Relaxed point defects in CdZnBe3S5 (P1)

Each is one defect in a periodic cell, named by the atoms that it adds and removes. Nearby atoms may have rearranged, and its site needn't be the most stable one. Unless it was free, the lattice is the bulk crystal's, which may come from another functional.

P in place of one S atom (Be15Cd5PS24Zn5, charge +1), relaxed in r2SCAN+rVV10:
50
Lattice="-0.0803 8.048 5.1845 -8.1684 0.0829 5.1808 4.1256 -4.0608 7.7714" pbc="T T T"
Be -2.563 0.825 2.533
S -1.078 1.813 3.666
S -4.024 -0.057 3.793
Cd -0.022 0.06 5.098
Zn -4.83 1.596 5.203
Be -1.588 3.262 5.152
Cd -8.136 0.35 5.361
S 0.092 3.937 6.334
S -2.971 2.324 6.369
S -1.854 -0.823 6.548
S -1.949 7.242 6.592
S 1.672 0.894 6.726
P -6.19 1 6.994
Be -7.811 2.563 7.593
Be 2.451 -0.789 7.718
Be -2.419 0.81 7.729
Cd -4.075 4.127 7.673
Zn -0.819 -2.494 7.758
Be 0.769 2.479 7.798
Zn -0.877 5.569 7.793
Be -5.546 -0.832 7.907
S -5.965 2.564 8.489
S 1.008 -1.726 8.934
S -0.932 1.825 8.863
S -3.888 -0.15 9.009
S 0.974 6.271 9.004
S -7.236 6.477 9.059
S 2.175 3.192 9.191
S -2.452 4.893 9.37
Cd -0.004 0.048 10.348
Be -1.597 3.213 10.343
Be -3.246 -1.569 10.438
Zn -4.871 1.426 10.356
Zn 3.216 1.562 10.431
Be 1.547 4.793 10.382
Be -3.369 6.544 10.358
Be -6.766 5.307 10.626
S -5.008 -2.153 11.489
S -3.105 2.326 11.519
S -5.044 5.885 11.508
S 0.006 3.913 11.572
S -1.842 -0.806 11.808
S 1.687 0.867 11.999
Be -2.501 0.842 12.909
Be 0.717 2.47 12.987
Cd -4.102 4.067 12.974
S -4.123 0.052 14.105
S -1.009 1.831 14.081
S -2.403 4.896 14.591
Be -1.597 3.246 15.577

P in place of one S atom (Be15Cd5PS24Zn5, charge +3), relaxed in r2SCAN+rVV10:
50
Lattice="-0.0803 8.048 5.1845 -8.1684 0.0829 5.1808 4.1256 -4.0608 7.7714" pbc="T T T"
Be -2.568 0.697 2.357
S 1.048 -1.077 3.294
S -0.812 1.531 3.35
S -3.973 -0.117 3.722
Zn -4.603 1.714 4.847
Cd 0.037 0.144 5.366
Be -1.71 3.568 5.532
S -3.062 2.302 6.391
S 0.076 3.968 6.433
S -2.071 7.14 6.421
S -1.843 -0.819 6.562
S 1.793 0.912 6.855
P -7.353 0.829 7.342
Cd 4.058 -3.969 7.68
Be -2.401 0.807 7.745
Zn -0.9 5.645 7.693
Zn -0.811 -2.501 7.768
Be 2.498 -0.835 7.796
Be 0.749 2.471 7.84
Cd -4.091 4.149 7.8
Be -5.183 -1.09 7.871
Be -7.369 2.919 7.952
S 1.021 -1.758 8.933
S -0.932 1.8 8.87
S -3.914 -0.023 8.989
S -7.213 6.427 8.999
S 2.182 3.259 9.171
S -5.934 3.347 9.277
S -2.294 4.932 9.35
Cd -0.084 -0.022 10.327
Be -1.586 3.2 10.318
Be -3.274 6.512 10.319
Be -3.29 -1.575 10.373
Zn 3.256 1.542 10.375
Zn -4.896 1.593 10.37
Be -6.598 4.982 10.376
Be 1.663 4.486 10.676
S -5.111 -2.095 11.379
S -4.976 5.885 11.415
S -3.047 2.299 11.522
S -0.031 3.872 11.59
S -1.939 -0.869 11.829
S 1.686 0.781 11.92
Be -2.502 0.838 12.938
Be 0.623 2.349 12.922
Cd -4.049 4.047 12.913
S -1.017 1.762 14.067
S -4.024 -0.024 14.166
S -2.41 4.904 14.572
Be -1.618 3.207 15.517

P in place of one S atom (Be15Cd5PS24Zn5, charge +2, atomic moments summing to 0.6 μB), loosely relaxed in r2SCAN+rVV10:
50
Lattice="-0.0803 8.048 5.1845 -8.1684 0.0829 5.1808 4.1256 -4.0608 7.7714" pbc="T T T"
Be -2.543 0.882 2.576
S 1.081 -0.907 3.083
S -1.078 1.896 3.745
S -3.999 -0.104 3.792
Cd 0.003 0.181 5.21
Zn -4.858 1.438 5.249
Be -1.663 3.271 5.231
S -3.103 2.304 6.449
S 0.054 3.946 6.397
S -1.812 -0.825 6.546
S -2.018 7.324 6.538
S 1.75 0.902 6.785
P -6.669 0.821 6.991
Be -5.154 -0.89 7.619
Zn -0.922 5.625 7.595
Be -2.38 0.819 7.743
Zn -0.8 -2.462 7.805
Be 2.454 -0.788 7.799
Be 0.745 2.472 7.805
Be -7.619 2.65 7.847
Cd -4.093 4.134 7.819
S -0.896 1.774 8.892
S 1.004 -1.698 8.986
S -3.869 -0.062 8.981
S -7.214 6.392 9.014
S -6.017 3.213 9.126
S 2.171 3.271 9.162
S -2.244 4.932 9.324
Zn -4.886 1.579 10.33
Be -1.561 3.185 10.314
Be -6.601 4.866 10.33
Be -3.265 6.483 10.309
Be -3.273 -1.573 10.4
Zn 3.195 1.538 10.399
Cd -0.078 -0.004 10.458
Be 1.641 4.511 10.648
S -5.13 -2.075 11.377
S -4.929 5.746 11.376
S -3.029 2.263 11.516
S -0.025 3.902 11.614
S -1.92 -0.942 11.915
S 1.669 0.884 12.014
Cd 3.927 4.065 12.805
Cd -4.017 4.02 12.95
Be -2.498 0.799 12.963
Be 0.669 2.447 13.012
S -0.995 1.786 14.1
S -4.086 0.003 14.172
S -2.397 4.895 14.604
Be -1.599 3.205 15.56

P in place of one S atom (Be30Cd10PS49Zn10, charge -1), relaxed in r2SCAN+rVV10:
100
Lattice="-8.2492 8.129 5.1837 3.9635 12.0296 2.5956 -8.1699 0.0773 -10.3641" pbc="T T T"
Be -7.425 2.533 -7.751
Zn -9.041 5.651 -7.78
Be -5.715 7.279 -7.768
S -9.221 9.937 -6.675
S -7.208 6.393 -6.567
S -4.096 7.99 -6.561
S -6.096 11.294 -6.383
S -6.004 3.291 -6.33
S -10.578 5.002 -6.151
Zn -4.923 1.583 -5.208
Be -6.61 4.909 -5.186
Be -3.388 6.514 -5.162
Be -11.571 6.607 -5.165
Cd -8.255 8.185 -5.19
Zn -4.986 9.658 -5.185
Be -9.824 11.351 -5.177
Be -6.678 12.931 -5.206
Cd -16.331 8.296 -5.112
Zn -13.232 9.676 -5.105
S -5.09 5.889 -4.054
S -5.194 13.948 -4.054
S -13.335 13.992 -4.066
S -3.08 2.309 -3.996
S -8.148 4.015 -3.967
S -3.151 10.319 -3.959
S -11.289 10.444 -4.009
S -8.207 12.058 -3.969
S -1.956 7.219 -3.767
S -10.126 7.321 -3.78
S -10.202 15.352 -3.776
S -6.533 8.978 -3.558
P -14.696 9.066 -3.5
Cd -4.19 12.155 -2.651
Be -2.478 0.83 -2.611
Cd -4.115 4.097 -2.613
Zn -9.048 5.656 -2.593
Be -5.719 7.295 -2.577
Be -2.572 8.855 -2.597
Be -10.74 8.963 -2.615
Be -7.502 10.585 -2.564
Cd -12.393 12.175 -2.619
Zn -9.124 13.682 -2.585
Be -5.814 15.336 -2.581
Be -10.816 17.004 -2.618
S -0.968 1.794 -1.481
S -9.206 9.941 -1.476
S -1.04 9.85 -1.473
S -9.29 17.962 -1.482
S -7.208 6.384 -1.388
S -4.099 7.985 -1.364
S -12.24 8.057 -1.362
S -7.291 14.423 -1.382
S -6.06 11.306 -1.194
S -2.411 4.907 -0.972
S -10.677 13.031 -0.978
S -2.496 12.955 -0.981
Be -1.577 3.214 -0.005
Be -6.614 4.887 -0.022
Be -3.39 6.508 0.026
Cd -0.075 8.078 -0.006
Cd -8.248 8.175 0.004
Zn -4.995 9.639 0.01
Be -1.674 11.273 -0.002
Be -9.845 11.354 0.001
Be -6.688 12.931 -0.024
Be -3.469 14.559 0.015
Cd -8.335 16.211 0.004
Be -9.93 19.4 0.007
S -5.089 5.863 1.112
S -5.165 13.916 1.109
S 0.021 3.953 1.206
S -3.154 10.369 1.195
S -0.053 11.976 1.206
S -8.217 12.051 1.205
S -1.96 7.243 1.399
S -2.034 15.286 1.395
S 1.635 8.889 1.62
S -6.529 8.976 1.625
S -6.612 17.021 1.627
Cd -4.115 4.097 2.589
Be -5.719 7.28 2.609
Be -2.582 8.872 2.573
Be 0.659 10.5 2.615
Be -7.515 10.58 2.629
Cd -4.203 12.144 2.593
Zn -0.945 13.622 2.588
Zn -9.114 13.682 2.596
Be -5.797 15.328 2.587
Be -7.58 18.632 2.624
S -4.097 8.003 3.795
S 0.89 14.348 3.785
S -7.28 14.43 3.782
S -4.179 16.026 3.798
S -6.082 11.312 3.987
S -6.156 19.343 4.01
S -2.476 12.962 4.208
Be -6.695 12.933 5.157
Be -3.464 14.557 5.208
Zn -5.063 17.681 5.194
S -3.245 18.406 6.378

P in place of one S atom (Be30Cd10PS49Zn10, atomic moments summing to 0.6 μB), relaxed in r2SCAN+rVV10:
100
Lattice="-8.2492 8.129 5.1837 3.9635 12.0296 2.5956 -8.1699 0.0773 -10.3641" pbc="T T T"
Zn -9.046 5.658 -7.774
Be -5.711 7.283 -7.765
Be -7.502 2.54 -7.737
S -9.193 9.941 -6.661
S -7.201 6.378 -6.578
S -4.091 7.989 -6.556
S -6.014 3.247 -6.375
S -6.016 11.33 -6.376
S -10.579 4.999 -6.151
Zn -4.923 1.578 -5.195
Be -6.615 4.891 -5.202
Be -3.386 6.511 -5.157
Be -11.556 6.594 -5.158
Cd -8.246 8.16 -5.185
Zn -13.257 9.643 -5.213
Zn -4.98 9.633 -5.172
Be -9.867 11.335 -5.185
Be -6.699 12.938 -5.202
S -5.092 5.871 -4.069
S -13.343 13.998 -4.067
S -3.083 2.315 -3.996
S -8.143 4.006 -3.974
S -3.147 10.333 -3.96
S -11.381 10.414 -3.998
S -8.235 12.038 -3.979
S -5.213 13.925 -4.037
S -1.955 7.222 -3.769
S -10.122 7.317 -3.777
S -10.203 15.358 -3.774
S -6.529 8.977 -3.563
P -14.684 9.052 -3.465
Be -2.491 0.83 -2.62
Cd -4.126 4.096 -2.604
Zn -9.043 5.647 -2.594
Be -5.713 7.287 -2.588
Be -10.746 8.947 -2.613
Be -2.562 8.852 -2.593
Be -7.509 10.578 -2.569
Cd -4.194 12.142 -2.608
Cd -12.383 12.219 -2.606
Zn -9.119 13.687 -2.589
Be -5.817 15.34 -2.572
Be -10.803 16.992 -2.596
S -0.976 1.835 -1.496
S -1.035 9.847 -1.469
S -9.218 9.936 -1.489
S -9.275 17.959 -1.464
S -7.203 6.381 -1.4
S -4.097 7.986 -1.372
S -12.234 8.054 -1.351
S -7.291 14.42 -1.387
S -6.076 11.296 -1.187
S -2.416 4.914 -0.975
S -10.669 13.033 -0.978
S -2.487 12.956 -0.968
Be -1.6 3.235 0.004
Be -6.612 4.891 -0.025
Be -3.386 6.514 0.022
Cd -0.063 8.08 -0.005
Cd -8.247 8.17 -0.017
Zn -4.988 9.634 0.008
Be -9.847 11.349 -0.004
Be -1.665 11.268 0.002
Be -6.691 12.932 -0.023
Be -3.468 14.56 0.021
Cd -8.323 16.196 0.014
Be -9.879 19.36 0.05
S -5.088 5.868 1.107
S -5.17 13.92 1.109
S 0.009 3.946 1.211
S -3.148 10.368 1.197
S -0.046 11.979 1.213
S -8.224 12.057 1.197
S -1.952 7.244 1.396
S -2.04 15.284 1.403
S 1.649 8.899 1.627
S -6.537 8.978 1.619
S -6.605 17.017 1.632
Cd -4.12 4.105 2.586
Be -5.707 7.283 2.581
Be -2.551 8.878 2.561
Be 0.69 10.517 2.615
Be -7.513 10.596 2.602
Cd -4.204 12.15 2.58
Zn -0.955 13.619 2.592
Zn -9.113 13.689 2.6
Be -5.791 15.329 2.598
Be -7.573 18.615 2.637
S -4.08 7.988 3.782
S 0.881 14.347 3.788
S -7.278 14.426 3.788
S -4.171 16.037 3.808
S -6.087 11.312 3.98
S -6.147 19.349 4.009
S -2.494 12.958 4.213
Cd -8.192 8.222 5.118
Be -6.699 12.935 5.166
Be -3.467 14.561 5.212
Zn -5.064 17.683 5.191
S -3.218 18.408 6.387
